Relaxed surfaces of TcCdAl6Ag8F32 (P-1)

Miller indices refer to the conventional cell with roughly a = 10.2 Å, b = 10.0 Å, c = 9.2 Å, alpha = 121.4°, beta = 55.2°, gamma = 89.4°. A slab's termination, or an adsorbate's site, needn't be the most stable one. Unless it was free, the lattice is the bulk crystal's, which may come from another functional.

A (221) slab (32 Ag, 24 Al, 4 Cd, 128 F and 4 Tc atoms, net moment 12 μB), relaxed in r2SCAN with the first 80 atoms held:
192
Lattice="14.2099 0 0 6.9797 13.3526 0 0 0 27.6682" pbc="T T F"
F 13.761 5.481 11.676
F 16.099 10.31 11.709
F 18.166 11.773 11.667
F 6.754 5.233 11.777
F 8.961 10.2 11.842
F 10.937 11.824 11.753
Ag 13.089 0.054 12.117
Ag 8.614 6.964 12.12
Ag 2.476 0.2 12.171
Al 3.694 3.598 12.214
F 16.35 4.426 12.167
Al 14.315 10.259 12.198
Ag 9.559 0.085 12.271
F 5.418 2.792 12.267
Al 10.817 3.342 12.32
Tc 7.255 3.47 12.267
Cd 14.36 3.47 12.267
F 9.093 4.148 12.266
Ag 4.951 6.856 12.262
Al 7.176 10.034 12.335
Al 10.745 10.146 12.267
Al 17.85 10.146 12.267
F 12.371 2.514 12.367
Ag 12.035 6.74 12.362
Ag 15.632 6.886 12.417
Ag 12.876 13.329 12.414
F 12.529 10.093 12.691
F 7.757 1.707 12.757
F 10.554 8.469 12.781
F 5.391 9.983 12.824
F 14.959 1.459 12.857
F 17.535 8.52 12.866
F 14.602 11.678 13.217
F 3.248 2.344 13.356
F 14.691 9.045 13.407
F 10.173 2.198 13.49
F 7.434 11.517 13.49
F 11.274 4.495 13.726
F 4.207 4.671 13.659
F 7.625 8.97 13.651
F 17.46 10.857 13.942
F 6.899 6.382 14.018
F 10.316 10.68 14.009
F 7.09 3.835 14.178
F 18.561 13.153 14.179
F 14.043 6.307 14.261
F 11.276 13.008 14.312
F 14.131 3.674 14.451
F 6.794 0.54 14.811
F 9.132 5.368 14.844
F 11.199 6.832 14.802
F 13.997 0.292 14.912
F 3.97 6.882 14.888
F 16.204 5.259 14.977
Ag 1.647 2.023 15.255
Al 7.347 5.317 15.333
Ag 13.101 8.466 15.252
Ag 16.699 8.611 15.306
Al 17.916 12.009 15.348
F 16.362 12.837 15.302
Ag 12.194 1.914 15.397
Al 3.778 5.205 15.402
Al 10.883 5.205 15.402
Ag 9.572 8.496 15.406
F 19.641 11.204 15.402
Tc 7.268 11.881 15.402
Cd 14.373 11.881 15.402
F 9.105 12.559 15.401
Ag 5.068 1.799 15.497
Al 14.419 5.093 15.47
Ag 5.909 8.387 15.549
F 12.384 10.926 15.502
Al 10.83 11.754 15.455
Ag 8.665 1.945 15.552
F 5.562 5.152 15.826
F 3.587 3.528 15.915
F 7.77 10.118 15.891
F 10.568 3.578 16.001
F 12.634 5.042 15.959
F 14.972 9.871 15.992
F 14.562 8.175 7.068
F 13.776 1.729 7.463
F 10.361 7.514 7.775
F 6.743 2.891 7.987
F 6.832 0.167 8.15
F 17.617 6.759 8.168
F 10.906 10.107 8.219
F 18.924 9.04 8.287
F 3.847 3.29 8.368
F 6.965 10.601 8.421
F 10.755 3.361 8.472
Ag 9.638 5.447 8.509
F 14.248 10.419 8.482
F 7.539 6.435 8.557
F 1.808 1.955 8.713
F 8.904 1.715 8.756
Ag 5.715 4.948 8.752
F 12.52 8.166 8.908
Cd 6.883 8.476 8.889
Tc 14.451 8.542 8.869
F 16.383 8.962 8.933
Ag 12.263 11.824 8.992
Al 7.072 1.618 9.087
Al 14.209 1.828 9.057
Al 10.657 8.596 9.108
F 3.39 0.124 9.166
F 10.686 0.082 9.152
Al 3.535 1.848 9.222
Al 10.625 1.836 9.247
F 14.621 6.633 9.235
Ag 16.52 5.043 9.332
Al 17.945 8.014 9.339
Ag 19.3 11.518 9.298
F 8.968 9.004 9.414
Ag 8.831 11.543 9.37
Ag 15.629 12.135 9.442
Ag 12.49 5.593 9.52
F 12.391 1.802 9.582
F 5.277 1.634 9.653
F 14.359 3.328 9.935
F 5.245 7.194 9.889
F 0.271 0.452 10.048
F 10.552 7.164 10.264
F 7.396 3.116 10.368
F 7.457 0.626 10.522
F 17.036 7.153 10.599
F 18.261 9.437 10.636
F 11.178 9.593 10.607
F 10.228 2.173 10.945
F 3.153 2.363 10.876
F 14.203 8.883 10.893
F 13.836 11.389 10.927
F 4.312 4.63 10.968
F 11.237 4.5 11.121
F 6.795 11.28 11.148
F 6.974 8.653 11.244
F 7.55 6.698 16.424
F 7.728 4.072 16.52
F 17.496 10.852 16.547
F 14.897 3.963 16.741
F 10.211 10.722 16.7
F 18.505 13.178 16.723
F 14.531 6.469 16.775
F 11.37 12.989 16.792
F 10.472 5.914 17.032
F 14.297 1.373 17.146
F 3.346 5.758 17.061
F 11.698 8.199 17.069
F 7.127 12.236 17.3
F 18.181 8.187 17.404
F 7.273 1.547 17.621
F 14.375 12.024 17.733
F 9.279 8.157 17.78
F 2.267 0.365 18.016
F 9.363 0.197 18.087
Ag 16.244 9.759 18.148
Ag 13.104 3.217 18.227
Ag 5.693 3.809 18.298
F 5.556 6.348 18.254
Al 10.788 7.338 18.329
Ag 12.214 10.308 18.336
Al 4.009 0.151 18.446
Al 11.128 0.163 18.422
Ag 9.433 3.834 18.371
F 14.113 8.718 18.433
F 4.154 1.875 18.503
F 11.068 1.917 18.516
Al 7.545 0.171 18.611
Al 0.472 0.381 18.581
Al 3.867 6.756 18.56
Ag 2.261 3.528 18.676
F 12.351 6.389 18.735
Tc 14.283 6.81 18.8
Cd 7.64 6.876 18.779
F 16.214 7.186 18.761
F 12.85 0.284 18.912
Ag 8.808 10.404 18.916
F 5.736 0.044 18.955
F 6.984 8.917 19.111
F 7.558 4.751 19.247
F 14.485 4.933 19.186
Ag 19.095 9.904 19.159
F 17.978 11.991 19.197
F 10.676 12.062 19.3
F 3.618 5.245 19.449
F 9.809 6.312 19.381
F 14.921 1.832 19.518
F 11.116 8.593 19.5
F 7.78 12.461 19.681
F 4.163 7.838 19.893
F 7.978 0.27 20.205
F 14.171 7.177 20.6

A (201) slab (24 Ag, 18 Al, 3 Cd, 96 F and 3 Tc atoms, net moment 9 μB), relaxed in r2SCAN with the first 66 atoms held:
144
Lattice="9.9858 0 0 0.3104 11.7028 0 0 0 30.1069" pbc="T T F"
F 2.109 4.792 11.475
Ag 9.9 3.599 11.645
Ag 9.835 9.233 11.565
F 2.106 10.457 11.583
F 7.771 7.848 11.859
F 7.716 2.189 11.999
F 1.361 7.233 12.151
F 1.134 1.099 12.31
F 6.077 0.256 12.385
F 6.164 5.946 12.374
F 8.629 5.498 12.707
F 8.943 11.626 12.757
F 3.667 6.202 12.921
F 3.504 0.167 12.978
F 4.956 2.288 13.399
F 5.269 8.135 13.379
Ag 3.061 3.609 13.546
Ag 3.178 9.311 13.548
F 9.421 2.378 13.848
Tc 0.09 0.597 13.888
Al 5.082 0.597 13.888
F 0.99 4.4 13.897
Cd 0.245 6.449 13.888
Al 5.238 6.449 13.888
F 9.485 8.497 13.88
F 1.055 10.519 13.929
Ag 7.297 3.587 14.229
Ag 7.415 9.289 14.231
F 5.207 4.762 14.398
F 5.52 10.61 14.378
F 6.661 1.028 14.799
F 6.809 6.696 14.856
F 1.532 1.271 15.02
F 1.846 7.399 15.07
F 4.088 0.938 15.392
F 4.312 6.951 15.403
F 9.031 0.095 15.467
F 9.114 5.665 15.626
F 2.76 10.708 15.778
F 2.704 5.049 15.918
Ag 0.575 9.298 16.132
F 8.37 2.44 16.194
Ag 0.64 3.664 16.212
F 8.366 8.105 16.302
Al 2.593 0.616 16.449
Al 7.584 0.884 16.421
Al 7.774 6.461 16.446
Al 2.779 6.729 16.418
F 7.302 10.942 16.565
Ag 4.732 3.681 16.655
F 6.988 4.904 16.673
Ag 5.107 9.749 16.735
F 2.668 2.296 16.949
F 2.923 8.339 17.089
F 6.243 1.68 17.24
F 6.327 7.249 17.4
F 1.06 0.393 17.464
F 1.284 6.406 17.475
F 3.84 6.073 17.847
F 3.836 11.648 17.797
F 8.549 0.649 18.011
F 8.697 6.317 18.068
F 0.165 2.583 18.469
F 10.149 8.438 18.488
Ag 8.061 3.758 18.638
Ag 8.254 9.759 18.636
F 6.133 6.262 7.119
F 9.199 5.708 7.736
F 3.623 5.215 7.793
F 3.988 1.663 8.071
F 8.408 0.079 8.158
F 0.149 2.004 8.176
Ag 8.276 3.612 8.507
F 0.238 7.888 8.504
F 0.875 10.603 8.549
Cd 5.2 0.134 8.628
Tc 5.133 5.964 8.649
F 4.379 7.74 8.61
Ag 8.49 9.356 8.626
F 6.282 9.925 8.62
F 5.863 4.149 8.804
Al 9.93 0.477 8.903
Ag 2.605 3.206 9.016
Al 0.25 6.201 8.995
F 0.6 4.502 9.349
Ag 2.469 9.116 9.317
F 1.877 6.592 9.706
F 1.553 0.692 9.854
F 6.642 6.718 9.868
F 6.548 1.212 10.011
F 4.176 5.62 10.429
F 9.206 6.462 10.394
F 4.188 11.192 10.39
F 9.13 0.804 10.453
F 7.583 4.529 10.708
F 7.826 10.591 10.832
Ag 5.749 9.029 10.863
Ag 5.44 3.248 11.109
F 3.523 8.001 11.148
F 3.301 1.937 11.154
Al 2.609 0.326 11.317
Al 7.528 0.581 11.345
Al 7.647 6.167 11.349
Al 2.762 6.409 11.338
Al 0.107 0.887 18.93
Al 0.264 6.751 18.974
Tc 5.286 6.758 19.034
F 4.663 8.605 18.967
Ag 2.438 9.707 18.983
F 4.238 2.882 19.072
Ag 2.312 3.863 19.107
F 5.914 4.982 19.075
Cd 5.17 1 19.164
F 6.368 10.778 19.353
F 0.464 10.883 19.426
F 0.515 5.101 19.502
F 1.752 1.108 19.797
F 1.893 7.243 19.846
F 6.992 2.019 20.09
F 6.771 7.398 20.075
F 9.332 7.18 20.442
F 9.293 1.272 20.476
F 4.136 6.337 20.53
F 7.991 5.107 20.812
F 3.917 0.474 21.097
Al 2.34 1.003 21.429
Ag 5.994 9.611 21.4
Al 2.64 7.356 21.468
Al 7.792 1.535 21.582
F 3.851 8.559 21.591
Al 8.01 6.679 21.661
Ag 9.76 9.903 21.747
F 8.03 11.542 21.853
F 2.214 2.563 21.997
Ag 0.41 4.387 22.108
F 1.396 8.342 22.103
F 7.896 8.411 22.074
F 1.753 11.541 22.194
F 2.377 5.89 22.254
Ag 6.233 4.137 22.364
F 6.464 6.316 22.426
F 6.338 1.941 22.479
F 8.777 2.623 22.455
F 9.123 6.174 22.868

A (2-23) slab (32 Ag, 24 Al, 4 Cd, 128 F and 4 Tc atoms, net moment 12 μB), relaxed in r2SCAN with the first 80 atoms held:
192
Lattice="14.3352 0 0 6.6111 13.539 0 0 0 27.2386" pbc="T T F"
F 9.957 1.606 11.378
F 2.887 1.544 11.488
Ag 12.247 0.008 11.636
Ag 5.048 0.148 11.692
F 7.138 1.64 11.723
Ag 12.038 6.579 11.65
Ag 4.65 6.809 11.678
F 14.348 1.383 11.782
F 15.69 3.56 11.813
F 8.551 3.74 11.875
F 8.466 9.053 11.876
Al 13.893 3.066 12.009
F 15.475 9.322 11.957
Al 10.051 9.827 12.035
Al 3.156 3.18 12.087
Al 10.324 3.18 12.087
Cd 6.462 9.949 12.087
Tc 13.629 9.949 12.087
Al 17.208 10.071 12.139
Al 6.755 3.294 12.165
F 11.784 10.576 12.217
F 12.097 2.619 12.299
F 18.793 10.845 12.297
F 4.958 2.799 12.361
F 6.299 4.976 12.392
F 13.51 4.719 12.451
Ag 15.6 6.211 12.482
Ag 8.401 6.351 12.538
Ag 8.274 13.089 12.496
Ag 15.221 13.319 12.524
F 3.426 4.815 12.686
F 10.69 4.753 12.795
F 9.573 11.064 13.184
F 6.045 8.185 13.349
F 16.563 11.204 13.307
F 13.263 8.512 13.366
F 10.417 8.678 13.44
F 14.044 11.227 13.427
F 17.521 8.834 13.491
F 6.906 11.406 13.646
F 12.832 13.466 13.593
F 9.941 2.499 13.747
F 13.418 0.107 13.812
F 2.711 2.656 13.799
F 10.899 0.129 13.932
F 14.199 2.821 13.873
F 7.083 3.149 13.889
F 3.554 0.27 14.055
F 16.772 6.58 14.443
F 9.701 6.519 14.553
Ag 4.726 4.983 14.701
Ag 18.853 11.554 14.715
Ag 11.465 11.784 14.743
Ag 11.863 5.123 14.757
F 6.828 6.357 14.846
F 13.953 6.614 14.788
F 8.67 0.488 14.941
F 8.169 8.534 14.878
F 15.365 8.715 14.939
F 1.343 0.758 15.022
Al 10.255 1.263 15.1
Al 6.372 8.04 15.074
Cd 6.666 1.385 15.152
Tc 13.833 1.385 15.152
Al 3.076 1.507 15.204
Al 9.971 8.154 15.152
Al 17.139 8.154 15.152
Al 13.57 8.268 15.229
F 11.988 2.011 15.282
F 4.661 2.281 15.362
F 4.577 7.594 15.364
F 11.773 7.774 15.426
F 5.989 9.694 15.516
F 13.114 9.951 15.457
Ag 8.08 11.185 15.546
Ag 8.477 4.524 15.561
Ag 15.425 4.754 15.589
Ag 15.216 11.325 15.602
F 10.241 9.789 15.75
F 17.505 9.728 15.86
F 7.248 5.192 6.975
F 13.314 12.221 7.23
F 10.423 12.203 7.386
Ag 5.255 0.542 7.537
F 13.65 3.198 7.504
F 17.731 12.752 7.533
F 10.947 3.79 7.7
Ag 12.217 1.462 7.766
F 3.923 2.452 7.838
F 6.903 2.588 7.968
F 16.775 5.163 8.11
F 6.565 10.158 8.291
F 17.093 10.204 8.32
F 4.921 4.681 8.417
F 9.852 9.825 8.434
F 13.997 9.968 8.545
F 20.598 13.313 8.502
Tc 6.899 4.407 8.616
Al 3.305 3.793 8.667
Cd 14.438 4.625 8.814
Ag 11.824 8.57 8.796
Ag 4.565 8.866 8.847
Al 13.651 11.685 8.812
F 8.293 11.886 8.774
F 15.44 12.129 8.787
Al 10.118 11.535 8.933
F 1.759 3.006 9.01
F 8.817 4.144 8.981
Al 10.626 4.844 8.954
F 9.927 6.413 8.985
Al 6.506 11.704 9.023
Al 17.251 11.873 8.954
F 12.24 5.584 9.191
Ag 8.206 8.26 9.272
Ag 15.661 8.434 9.325
F 11.915 11.145 9.257
F 19.059 11.463 9.351
Ag 8.511 1.202 9.546
F 6.986 6.127 9.502
F 13.297 13.28 9.547
Ag 1.576 0.785 9.611
F 10.325 13.118 9.775
F 17.411 13.365 9.892
F 15.084 6.297 10.147
F 13.551 3.289 10.329
F 6.446 3.555 10.377
F 3.613 3.833 10.418
F 10.74 3.958 10.483
F 6.079 8.441 10.538
F 9.739 10.906 10.663
F 16.839 11.077 10.686
F 6.778 11.748 10.749
F 13.33 8.555 10.777
F 14.023 11.297 10.778
F 10.74 8.527 11.017
F 17.689 8.72 11.051
F 9.774 2.613 16.188
F 2.387 2.807 16.222
F 13.439 0.037 16.461
F 14.133 2.778 16.462
F 12.961 13.125 16.49
F 10.624 0.257 16.552
F 3.388 0.427 16.576
F 7.049 2.892 16.701
F 16.722 7.376 16.756
F 9.515 7.501 16.821
F 6.682 7.778 16.862
F 13.912 8.044 16.91
F 12.379 5.037 17.091
F 16.663 11.507 17.347
F 9.413 11.755 17.464
Ag 11.552 10.548 17.627
F 6.142 5.206 17.736
Ag 18.952 10.132 17.693
F 6.442 11.593 17.692
Ag 11.801 2.9 17.913
F 15.014 13.409 17.888
F 1.212 0.188 17.981
Ag 4.921 3.073 17.967
F 15.223 5.749 18.048
F 11.369 8.328 18.228
Al 13.232 13.168 18.215
F 3.201 4.921 18.254
Al 16.836 6.49 18.285
F 4.31 7.19 18.257
Al 16.823 13 18.285
Al 9.62 13.338 18.306
Ag 8.562 2.468 18.391
Ag 15.638 2.764 18.442
Cd 13.025 6.708 18.424
Al 20.423 13.188 18.427
F 18.633 12.744 18.452
F 11.445 12.987 18.464
Tc 6.229 6.927 18.622
Al 9.822 7.541 18.572
F 13.465 1.366 18.694
F 13.475 11.56 18.737
F 3.276 1.509 18.805
F 8.206 6.653 18.821
F 10.369 1.13 18.919
F 6.563 1.175 18.947
F 10.688 6.17 19.129
F 6.225 8.746 19.271
F 9.204 8.882 19.401
F 16.515 7.544 19.539
Ag 15.246 9.872 19.473
F 13.813 8.136 19.734
Ag 7.872 10.792 19.701
F 16.343 12.121 19.705
F 9.316 12.669 19.852
F 6.424 12.652 20.009
F 5.879 6.142 20.263

A (02-1) slab (24 Ag, 18 Al, 3 Cd, 96 F and 3 Tc atoms, net moment 9 μB), relaxed in r2SCAN with the first 59 atoms held:
144
Lattice="10.1977 0 0 -0.6881 11.6866 0 0 0 29.1046" pbc="T T F"
F 4.741 7.476 11.496
F 5.038 1.895 11.594
F 8.365 6.102 11.745
F 8.73 0.096 11.809
F 3.261 5.093 11.837
F 2.775 10.643 11.903
F 5.98 5.07 12.211
F 0.694 5.483 12.352
F 5.704 10.636 12.362
F 0.303 11.139 12.355
F 2.404 7.373 12.566
F 2.653 1.333 12.72
Ag 0.227 2.842 12.893
Ag -0.11 8.536 12.927
F 6.612 7.351 13.182
F 7.108 1.322 13.276
F 7.976 4.131 13.305
Al 2.276 5.785 13.312
Al 7.378 5.78 13.278
Al 1.923 11.354 13.27
Al 7.018 11.36 13.303
F 7.784 9.789 13.399
Ag 4.659 2.611 13.688
Ag 4.308 8.604 13.654
F 2.234 4.12 13.861
F 1.794 9.767 14.015
F 3.895 6 14.226
F 8.692 6.504 14.219
F 3.504 11.657 14.229
F 9.104 0.384 14.37
F 1.625 0.361 14.744
F 1.423 6.497 14.678
F 6.354 5.357 14.772
F 6.031 11.038 14.836
F -0.151 3.558 14.987
F -0.542 9.664 15.085
Ag 7.782 2.678 15.334
Ag 7.532 8.303 15.547
F 4.451 3.871 15.618
F 5.596 1.454 15.796
Cd -0.256 5.583 15.786
Al 4.843 5.583 15.786
F 4.089 9.713 15.776
Tc -0.6 11.427 15.786
Al 4.498 11.427 15.786
Ag 2.153 2.863 16.025
F 5.234 7.296 15.954
Ag 1.903 8.489 16.238
F 0.03 1.502 16.487
F -0.361 7.608 16.585
F 3.654 0.128 16.736
F 3.331 5.809 16.8
F 8.06 10.806 16.828
F 8.262 4.67 16.894
F 0.581 10.783 17.202
F 5.79 5.166 17.346
F 5.493 11.196 17.343
F 0.993 4.662 17.353
F 7.891 1.399 17.557
F 1.362 4.33 7.145
F 6.297 5.05 7.204
F 9.049 5.113 7.333
F 6.314 0.649 7.383
F 0.706 7.17 7.361
F 0.329 10.56 7.454
F 8.578 1.803 7.585
F 7.535 7.281 7.623
Ag 4.954 9.835 7.572
Ag 5.933 2.875 7.734
F 1.809 1.253 7.822
Al 0.469 5.584 7.768
F 7.217 10.461 7.81
F 2.7 10.061 8.032
Ag 9.152 8.866 8.167
Al 7.842 0.433 8.276
Al 7.483 5.677 8.293
Al 1.587 11.367 8.327
Ag 0.24 2.697 8.786
F 3.654 0.524 9.217
F 7.48 4.148 9.198
F 9.361 0.156 9.291
F 8.869 6.258 9.405
F 3.549 6.428 9.436
F 0.934 5.423 9.454
F 6.264 6.344 9.619
F 7.008 0.827 9.762
F 4.65 3.998 9.851
F 4.883 9.638 9.899
F 0.841 11.027 9.904
Ag 2.583 8.578 10.357
Ag 2.85 2.445 10.563
Tc 4.749 5.726 10.705
F 9.016 9.742 10.706
Cd 4.477 11.595 10.746
F 9.617 4.042 10.781
Al -0.305 5.791 10.847
Al 9.519 11.429 10.846
F 0.516 1.47 10.935
F 0.295 7.441 10.867
Ag 6.879 8.756 11.092
Ag 7.359 2.854 11.281
F 7.47 7.055 17.662
Ag 5.049 8.628 17.853
F 1.975 1.429 18.001
Ag 5.307 2.554 18.011
Al 2.373 5.424 18.328
Al 7.33 5.408 18.258
F 1.696 7.043 18.262
Al 7.026 11.511 18.314
Al 2.054 11.554 18.287
Ag 9.582 2.839 18.367
F 2.681 9.921 18.385
F 3.135 3.829 18.473
Ag 9.536 8.247 18.708
F 7.065 9.848 18.875
F 7.148 3.805 18.993
F 9.373 0.132 19.15
F 8.992 5.61 19.12
F 3.984 0.699 19.265
F 3.766 6.103 19.325
F 6.798 0.441 19.664
F 0.943 11.27 19.68
F 6.53 6.122 19.753
F 1.404 5.096 19.877
Ag 1.899 2.524 20.13
F 5 8.4 20.148
Ag 2 8.588 20.441
F 9.881 3.583 20.575
Al -0.288 5.346 20.611
F -0.507 9.578 20.595
Al -0.663 11.32 20.627
Tc 4.919 6.581 20.899
F 0.185 6.969 20.903
Cd 5.167 0.121 21.132
Ag 7.279 9.002 21.228
F 0.674 0.993 21.421
F 4.919 4.789 21.514
F 3.222 10.253 21.477
Ag 7.158 3.584 21.613
F 8.105 11.144 21.591
F 8.668 5.313 21.799
F 5.782 1.901 21.946
F 3.365 7.038 21.852
F 6.145 7.222 22.21
